Relaxed structures: P6422 TaSi2(10-11) on I4/mmm Y2BiO2(101)

3 cells of TaSi2(10-11) on 4 of Y2BiO2(101), with [11-2-3] along [010]; the film is strained by +2.1% and −4.9% in the plane and +1.2% along its normal. The learned potential PET-MAD placed the film on the substrate, for up to three pairs of terminations. DFT then relaxed up to 6 Å on each side of the interface, with the rest of the substrate held and the rest of the film rigid, and the same atoms of each slab alone.

The strained slab of P6422 TaSi2(10-11) alone (72 Si and 36 Ta atoms), relaxed in r2SCAN+rVV10:
108
Lattice="7.7103 0 0 -3.8552 13.9448 0 0 0 26.88" pbc="T T F"
Si -0.776 4.089 6.543
Si 0.506 8.739 6.543
Si 1.794 13.386 6.543
Si 4.548 3.622 7.011
Si -1.878 8.27 7.011
Si -0.592 12.919 7.011
Si 1.098 1.018 7.566
Ta 6.389 1.695 7.607
Si 2.382 5.665 7.566
Ta -0.037 6.343 7.607
Si 3.668 10.314 7.567
Ta 1.249 10.991 7.607
Ta 3.482 1.482 8.181
Ta 4.767 6.131 8.181
Ta -1.658 10.779 8.181
Ta 1.04 3.515 8.706
Ta 2.325 8.163 8.706
Ta 3.611 12.811 8.706
Si 6.319 4.205 8.856
Si -0.106 8.852 8.856
Si 1.179 13.501 8.856
Si 3.45 4.001 9.206
Si 4.735 8.649 9.206
Si -1.69 13.297 9.206
Si -0.232 1.422 9.919
Si 5.143 2.243 9.917
Si 1.053 6.07 9.919
Si -1.282 6.891 9.917
Si 2.338 10.719 9.919
Si 0.003 11.539 9.917
Si 2.09 1.964 10.521
Si 3.375 6.613 10.521
Si -3.05 11.261 10.521
Si -0.251 3.845 11.046
Si 1.034 8.494 11.046
Si 2.319 13.142 11.046
Ta 3.773 0.087 11.104
Ta 5.057 4.735 11.104
Ta -1.368 9.384 11.104
Ta 2.109 4.469 11.67
Ta 3.394 9.117 11.67
Ta -3.031 13.765 11.67
Ta 6.149 1.821 12.257
Si 3.749 2.573 12.308
Ta -0.276 6.47 12.257
Si 5.034 7.221 12.308
Ta 1.009 11.118 12.257
Si -1.391 11.87 12.308
Si 0.837 2.339 12.776
Si 2.122 6.987 12.776
Si 3.407 11.635 12.776
Si 2.495 0.566 13.447
Si 3.78 5.214 13.447
Si -2.646 9.862 13.447
Si 6.119 4.411 13.46
Si -0.306 9.059 13.46
Si 0.979 13.708 13.46
Si 7.175 0.269 14.058
Si 0.749 4.917 14.058
Si 2.034 9.566 14.058
Si 4.812 2.182 14.574
Ta 2.441 3.062 14.631
Si -1.613 6.83 14.574
Ta 3.726 7.71 14.631
Si -0.328 11.478 14.574
Ta -2.699 12.358 14.631
Ta -0.513 2.782 15.181
Ta 0.772 7.431 15.181
Ta 2.057 12.079 15.181
Ta 3.539 0.144 15.77
Si 1.103 0.9 15.787
Ta 4.824 4.793 15.77
Si 2.388 5.548 15.787
Ta -1.601 9.441 15.77
Si 3.673 10.197 15.787
Si 5.931 0.684 16.307
Si -0.494 5.332 16.307
Si 0.791 9.98 16.307
Si 3.509 2.743 16.947
Si 4.794 7.391 16.947
Si -1.631 12.04 16.947
Si 1.155 3.54 16.977
Si 2.44 8.188 16.977
Si 3.725 12.836 16.977
Si 5.86 3.24 17.576
Si -0.565 7.889 17.576
Si 0.72 12.537 17.576
Si 2.183 0.473 17.915
Si 3.468 5.122 17.915
Si 4.753 9.77 17.915
Ta -0.156 1.379 18.144
Ta 1.129 6.027 18.144
Ta 2.414 10.675 18.144
Ta 4.546 1.143 18.663
Ta 5.831 5.792 18.663
Ta -0.594 10.44 18.663
Ta 2.242 3.072 19.244
Ta 3.527 7.72 19.244
Ta -2.898 12.369 19.244
Si -0.159 3.937 19.328
Si 1.126 8.585 19.328
Si 2.411 13.234 19.328
Si 4.924 3.531 19.869
Si -1.502 8.18 19.869
Si -0.217 12.828 19.869
Si 1.956 0.67 20.241
Si 3.241 5.318 20.241
Si 4.526 9.966 20.241

The interface (16 Bi, 32 O, 72 Si, 36 Ta and 32 Y atoms), relaxed in r2SCAN+rVV10:
188
Lattice="7.7103 0 0 -3.8552 13.9448 0 0 0 43.2" pbc="T T F"
Y 1.929 5.435 7.434
Y 5.784 5.435 7.434
O -0.001 6.401 7.377
O 3.855 6.401 7.377
Y 0.001 12.407 7.434
Y 3.856 12.407 7.434
O -1.928 13.373 7.377
O 1.927 13.373 7.377
Bi -0.004 2.951 8.698
Bi 3.852 2.951 8.698
Bi -1.931 9.923 8.698
Bi 1.924 9.923 8.698
O 1.927 6.26 9.356
O 5.782 6.26 9.356
O -0.001 13.233 9.356
O 3.854 13.233 9.356
Y 1.925 0.347 9.518
Y 5.78 0.347 9.518
Y -0.003 7.319 9.518
Y 3.853 7.319 9.518
Y 1.927 4.755 11.009
Y 5.782 4.755 11.009
Y -0.001 11.728 11.009
Y 3.854 11.728 11.009
O -0.001 5.885 11.227
O 3.854 5.885 11.227
O -1.928 12.857 11.227
O 1.927 12.857 11.227
Bi 0 2.132 12.178
Bi 3.855 2.132 12.178
Bi -1.928 9.104 12.178
Bi 1.928 9.104 12.178
O 1.928 5.351 13.105
O 5.783 5.351 13.105
O 0 12.324 13.105
O 3.855 12.324 13.105
Y 0 6.41 13.409
Y 3.855 6.41 13.409
Y -1.928 13.383 13.409
Y 1.928 13.383 13.409
Y 1.928 3.76 14.652
Y 5.783 3.76 14.652
Y 0 10.732 14.652
Y 3.855 10.732 14.652
O 0 4.819 14.957
O 3.855 4.819 14.957
O -1.928 11.791 14.957
O 1.928 11.791 14.957
Bi 1.94 8.164 15.556
Bi -1.948 8.112 15.77
Bi 3.854 1.109 15.902
Bi 0.01 1.072 16.042
O 5.784 4.341 16.802
O 1.955 4.383 16.805
O -0.017 11.209 16.839
O 3.835 11.249 16.851
Y 0.01 5.504 16.995
Y 3.88 5.441 17.059
Y -1.936 12.344 17.083
Y 1.899 12.319 17.104
Y 1.952 2.887 18.421
Y 5.83 2.916 18.488
O 0.037 3.991 18.599
Y -0.061 9.791 18.559
Y 3.822 9.857 18.604
O 3.887 3.967 18.775
O -1.901 10.916 18.77
O 1.813 10.872 18.811
Bi 0.007 0.317 19.113
Bi 5.666 7.287 19.091
Bi 3.942 0.269 19.406
Bi 2.066 7.35 19.625
Y 0.022 5.188 20.402
O 1.872 3.623 20.595
O 3.825 10.62 20.623
O 5.974 3.755 20.701
Y 3.871 4.758 20.821
Y -2.044 11.73 20.81
Y 1.907 11.601 20.895
O -0.191 10.552 21.08
Si 1.313 3.1 22.131
Si 0.462 7.586 22.091
Si 4.26 0.088 22.186
Si 6.398 3.547 22.421
Si 5.432 7.984 22.582
Si 3.975 13.071 22.659
Si 4.384 2.262 22.961
Ta -0.518 9.892 23.056
Ta 1.924 0.84 23.279
Si 2.917 6.217 23.299
Ta 0.526 5.313 23.428
Si 1.755 10.764 23.613
Ta 4.142 10.232 23.736
Ta 6.52 0.999 23.823
Ta 5.304 5.598 23.914
Si -2.001 12.165 24.156
Ta 2.839 3.678 24.404
Si -0.769 7.481 24.441
Ta 1.633 8.255 24.424
Si 0.432 2.85 24.518
Ta 0.388 12.838 24.469
Si 4.089 7.796 24.802
Si 2.85 12.462 24.871
Si 5.271 3.139 25.029
Si -1.969 9.526 25.547
Si 0.62 0.255 25.55
Si 2.956 1.033 25.579
Si -0.72 4.83 25.646
Si 0.317 10.319 25.606
Si 1.611 5.726 25.656
Si 5.253 0.503 26.201
Si 3.931 5.182 26.23
Si 2.693 9.818 26.207
Si 1.589 3.264 26.724
Si 0.315 7.915 26.723
Si -0.973 12.585 26.688
Ta 6.927 2.358 26.815
Ta 5.639 7.032 26.768
Ta 4.389 11.668 26.756
Ta 3.957 2.651 27.36
Ta 2.697 7.318 27.361
Ta 1.406 11.947 27.355
Ta 1.589 0.65 27.939
Ta 0.303 5.298 27.939
Ta -0.982 9.947 27.939
Si 5.614 4.547 27.991
Si 4.328 9.195 27.991
Si 3.043 13.843 27.991
Si 3.987 0.133 28.459
Si 2.702 4.781 28.459
Si 1.417 9.429 28.459
Si 5.644 1.906 29.129
Si 0.273 2.709 29.142
Si 4.359 6.554 29.129
Si -1.012 7.357 29.142
Si 3.074 11.203 29.129
Si -2.297 12.005 29.142
Si 2.614 2.203 29.74
Si 1.329 6.851 29.74
Si 0.044 11.499 29.74
Si 0.251 0.29 30.256
Ta 4.306 4.059 30.314
Si -1.034 4.938 30.256
Ta 3.021 8.707 30.314
Si -2.319 9.586 30.256
Ta 1.736 13.355 30.314
Ta 1.351 4.338 30.863
Ta 0.066 8.986 30.863
Ta -1.219 13.634 30.863
Si 4.253 1.572 31.47
Ta 6.689 2.327 31.453
Si 2.968 6.22 31.47
Ta 5.404 6.976 31.453
Si 1.682 10.868 31.47
Ta 4.119 11.624 31.453
Si 1.37 1.788 31.989
Si 0.085 6.436 31.989
Si -1.2 11.084 31.989
Si 5.374 4.377 32.63
Si 4.089 9.025 32.63
Si 2.804 13.673 32.63
Si 3.02 3.58 32.66
Si 1.735 8.228 32.66
Si 0.45 12.877 32.66
Si 0.014 3.88 33.259
Si -1.271 8.528 33.259
Si -2.556 13.176 33.259
Si 5.333 1.998 33.597
Si 4.048 6.647 33.597
Si 2.763 11.295 33.597
Ta 2.993 1.093 33.827
Ta 1.708 5.741 33.827
Ta 0.423 10.39 33.827
Ta -0.015 1.328 34.345
Ta -1.3 5.977 34.345
Ta -2.585 10.625 34.345
Ta 4.106 4.048 34.927
Ta 2.821 8.696 34.927
Ta 1.536 13.345 34.927
Si 1.706 3.183 35.01
Si 0.42 7.831 35.01
Si -0.865 12.48 35.01
Si -0.922 3.589 35.552
Si -2.207 8.237 35.552
Si -3.492 12.885 35.552
Si 5.105 1.802 35.924
Si 3.82 6.45 35.924
Si 2.535 11.099 35.924

The interface (16 Bi, 32 O, 72 Si, 36 Ta and 32 Y atoms), relaxed in r2SCAN+rVV10:
188
Lattice="7.7103 0 0 -3.8552 13.9448 0 0 0 43.2" pbc="T T F"
Bi -0.009 3.973 7.561
Bi 3.847 3.973 7.561
Bi -1.936 10.945 7.561
Bi 1.919 10.945 7.561
O -0.005 0.376 7.708
O 3.851 0.376 7.708
O -1.932 7.349 7.708
O 1.923 7.349 7.708
Y 1.92 1.336 7.978
Y 5.775 1.336 7.978
Y -0.007 8.308 7.978
Y 3.848 8.308 7.978
Y 1.924 5.921 9.368
Y 5.779 5.921 9.368
Y -0.004 12.894 9.368
Y 3.851 12.894 9.368
O 1.925 0.024 9.689
O 5.78 0.024 9.689
O -0.003 6.997 9.689
O 3.852 6.997 9.689
Bi 0.005 3.166 10.572
Bi 3.86 3.166 10.572
Bi -1.923 10.138 10.572
Bi 1.932 10.138 10.572
O 1.926 6.437 11.55
O 5.781 6.437 11.55
O -0.002 13.41 11.55
O 3.853 13.41 11.55
Y 1.923 0.524 11.865
Y 5.779 0.524 11.865
Y -0.004 7.497 11.865
Y 3.851 7.497 11.865
Y 1.928 4.825 13.084
Y 5.783 4.825 13.084
Y 0 11.798 13.084
Y 3.855 11.798 13.084
O 0 5.884 13.389
O 3.855 5.884 13.389
O -1.928 12.857 13.389
O 1.928 12.857 13.389
Bi 0 2.132 14.315
Bi 3.855 2.132 14.315
Bi -1.928 9.104 14.315
Bi 1.928 9.104 14.315
O 1.928 5.351 15.241
O 5.783 5.351 15.241
O 0 12.324 15.241
O 3.855 12.324 15.241
Y 0 6.41 15.546
Y 3.855 6.41 15.546
Y -1.928 13.383 15.546
Y 1.928 13.383 15.546
Y 0.003 10.698 16.725
Y 1.963 3.732 16.802
Y 5.78 3.724 16.764
Y 3.837 10.703 16.767
O 0.016 4.756 17.091
O 3.87 4.779 17.136
O -1.942 11.76 17.123
O 1.929 11.785 17.144
Bi -2.015 7.923 17.879
Bi 1.994 7.808 18.069
Bi 3.82 0.973 18.244
Bi 0.099 0.942 18.282
O -0.01 11.158 18.924
O 5.794 4.218 18.967
O 3.833 11.154 19.035
O 1.987 4.25 19.054
Y 0.015 5.32 19.181
Y -1.919 12.219 19.245
Y 3.912 5.302 19.305
Y 1.892 12.204 19.318
Y -0.07 9.176 19.931
Y 3.85 9.307 20.188
Y 5.758 2.547 20.445
Y 2.069 2.631 20.587
O -1.864 10.352 20.643
O 1.798 10.258 20.657
O -0.003 3.727 20.834
O 3.983 3.792 21.092
Si -1.406 6.481 21.826
Si 6.383 0.139 22.183
Si 4.009 0.727 22.21
Si 0.036 4.633 22.257
Si 1.523 9.835 22.28
Si -1.886 10.64 22.314
Si 0.215 7.978 22.725
Si 2.255 5.454 22.817
Si 1.05 0.772 22.852
Si 3.684 9.994 23.129
Ta 4.038 3.457 23.243
Si 1.281 12.08 23.302
Si 6.442 2.601 23.39
Ta -1.103 12.775 23.513
Ta 5.387 8.161 23.563
Ta 2.421 7.913 24.037
Ta 3.692 12.538 24.005
Ta 1.181 3.209 24.054
Si 4.028 5.964 24.447
Ta -1.281 5.272 24.52
Ta -0.028 9.92 24.481
Ta 5.173 0.588 24.615
Si 2.78 1.327 24.568
Si -2.382 10.687 24.809
Si -0.13 1.119 25.081
Si 1.142 5.751 25.056
Si 2.364 10.44 25.16
Si 5.164 3.181 25.698
Si 2.843 4.025 25.749
Si -1.245 7.812 25.768
Si 4.091 8.634 25.812
Si 0.017 12.501 25.782
Si -2.33 13.322 25.793
Si -0.236 3.713 26.365
Si 1.058 8.369 26.351
Si 2.343 13.002 26.397
Si 5.117 5.588 26.826
Si 3.824 0.961 26.88
Ta 2.746 6.481 26.948
Si -1.29 10.246 26.934
Ta 1.459 1.858 26.96
Ta 4.031 11.146 26.992
Ta 6.199 1.583 27.514
Ta -0.22 6.216 27.507
Ta 1.059 10.873 27.534
Ta 3.824 3.575 28.115
Ta 5.109 8.224 28.115
Ta -1.316 12.872 28.115
Si 1.424 4.327 28.167
Si 2.709 8.976 28.167
Si -3.716 13.624 28.167
Si 6.223 4.093 28.635
Si -0.203 8.741 28.635
Si 1.082 13.389 28.635
Si 2.509 1.517 29.319
Si 0.17 2.32 29.305
Si 3.794 6.165 29.319
Si 1.455 6.968 29.305
Si -2.631 10.813 29.319
Si 2.74 11.616 29.305
Si 4.85 2.023 29.916
Si -1.576 6.671 29.916
Si -0.291 11.32 29.916
Si 2.496 3.938 30.416
Si 3.781 8.586 30.416
Si -2.645 13.235 30.416
Ta 6.551 0.162 30.453
Ta 0.125 4.811 30.453
Ta 1.41 9.459 30.453
Ta 4.872 4.533 31.023
Ta -1.553 9.181 31.023
Ta -0.268 13.829 31.023
Ta 1.198 1.912 31.623
Ta 2.484 6.56 31.623
Ta 3.769 11.209 31.623
Si 6.509 2.651 31.7
Si 0.084 7.299 31.7
Si 1.369 11.947 31.7
Si 3.59 2.429 32.124
Si 4.875 7.077 32.124
Si -1.55 11.726 32.124
Si 5.245 0.638 32.81
Si 1.157 4.485 32.783
Si -1.18 5.286 32.81
Si 2.442 9.133 32.783
Si 0.105 9.935 32.81
Si 3.727 13.781 32.783
Si 2.207 0.359 33.442
Si 3.492 5.008 33.442
Si 4.777 9.656 33.442
Ta 5.194 3.122 33.958
Ta -1.231 7.77 33.958
Ta 0.054 12.418 33.958
Si -0.182 2.258 34.342
Si 1.103 6.907 34.342
Si 2.388 11.555 34.342
Ta 2.232 2.875 34.451
Ta 3.517 7.523 34.451
Ta -2.908 12.172 34.451
Ta 6.26 0.128 35.047
Ta -0.165 4.777 35.047
Ta 1.12 9.425 35.047
Si 3.91 1.047 35.156
Si 5.195 5.695 35.156
Si -1.231 10.343 35.156
Si 1.038 0.665 35.671
Si 2.323 5.313 35.671
Si 3.608 9.961 35.671

The strained slab of P6422 TaSi2(10-11) alone (72 Si and 36 Ta atoms), relaxed in r2SCAN+rVV10:
108
Lattice="7.7103 0 0 -3.8552 13.9448 0 0 0 26.88" pbc="T T F"
Si 0.402 8.95 6.613
Si 6.291 0.087 6.695
Si -0.83 4.318 6.707
Si 3.984 1.023 6.786
Si 5.043 5.801 6.806
Si -1.395 10.463 6.817
Si 1.079 0.728 7.388
Si 2.506 5.405 7.362
Si 3.78 10.043 7.367
Si 6.517 2.314 7.756
Ta 4.213 3.486 7.98
Si 0.061 7.172 8.009
Ta -2.251 8.151 8.001
Si 1.355 12.078 7.977
Ta -1.013 12.799 8.01
Ta 1.157 3.282 8.476
Ta 2.433 7.952 8.46
Ta 3.74 12.562 8.524
Si 2.797 1.392 9.102
Ta 0.059 9.911 9.14
Ta 5.212 0.613 9.184
Ta -1.226 5.284 9.182
Si 4.061 6.032 9.157
Si -2.352 10.647 9.17
Si -0.073 1.127 9.623
Si 1.227 5.745 9.586
Si 2.477 10.429 9.559
Si 5.222 3.19 10.292
Si 2.872 3.981 10.271
Si -1.22 7.858 10.325
Si 4.135 8.642 10.284
Si 0.064 12.482 10.315
Si -2.265 13.316 10.301
Si -0.167 3.688 10.892
Si 1.112 8.343 10.902
Si 2.393 12.986 10.921
Si 3.873 0.947 11.437
Si 5.162 5.579 11.443
Si -1.257 10.242 11.434
Ta 1.511 1.844 11.506
Ta 2.787 6.48 11.499
Ta 4.068 11.132 11.489
Ta 6.248 1.564 12.047
Ta -0.168 6.215 12.04
Ta 1.116 10.861 12.05
Ta 3.867 3.564 12.649
Ta 5.152 8.213 12.649
Ta -1.273 12.861 12.649
Si 1.467 4.316 12.701
Si 2.752 8.964 12.701
Si -3.674 13.613 12.701
Si 6.265 4.082 13.169
Si -0.16 8.73 13.169
Si 1.125 13.378 13.169
Si 0.212 2.309 13.839
Si 1.497 6.957 13.839
Si 2.782 11.605 13.839
Si 2.551 1.506 13.852
Si 3.837 6.154 13.852
Si -2.589 10.802 13.852
Si 4.892 2.012 14.45
Si -1.533 6.66 14.45
Si -0.248 11.309 14.45
Ta 6.593 0.151 14.987
Si 2.538 3.927 14.95
Ta 0.168 4.8 14.987
Si 3.823 8.575 14.95
Ta 1.453 9.448 14.987
Si -2.602 13.224 14.95
Ta 4.915 4.522 15.557
Ta -1.511 9.17 15.557
Ta -0.226 13.818 15.557
Ta 1.241 1.901 16.157
Si 6.551 2.639 16.233
Ta 2.526 6.549 16.157
Si 0.126 7.288 16.233
Ta 3.811 11.198 16.157
Si 1.411 11.936 16.233
Si 3.632 2.418 16.658
Si 4.917 7.066 16.658
Si -1.508 11.714 16.658
Si 5.288 0.627 17.344
Si 1.199 4.474 17.317
Si -1.137 5.275 17.344
Si 2.484 9.122 17.317
Si 0.148 9.924 17.344
Si 3.769 13.77 17.317
Si 2.249 0.348 17.976
Si 3.534 4.997 17.976
Si 4.819 9.645 17.976
Ta 5.237 3.111 18.492
Ta -1.188 7.759 18.492
Ta 0.097 12.408 18.492
Si -0.14 2.247 18.876
Si 1.145 6.896 18.876
Si 2.43 11.544 18.876
Ta 2.275 2.864 18.985
Ta 3.56 7.512 18.985
Ta -2.866 12.161 18.985
Ta 6.303 0.117 19.581
Ta -0.123 4.766 19.581
Ta 1.163 9.414 19.581
Si 3.952 1.036 19.69
Si 5.237 5.684 19.69
Si -1.188 10.332 19.69
Si 1.081 0.654 20.205
Si 2.366 5.302 20.205
Si 3.651 9.95 20.205
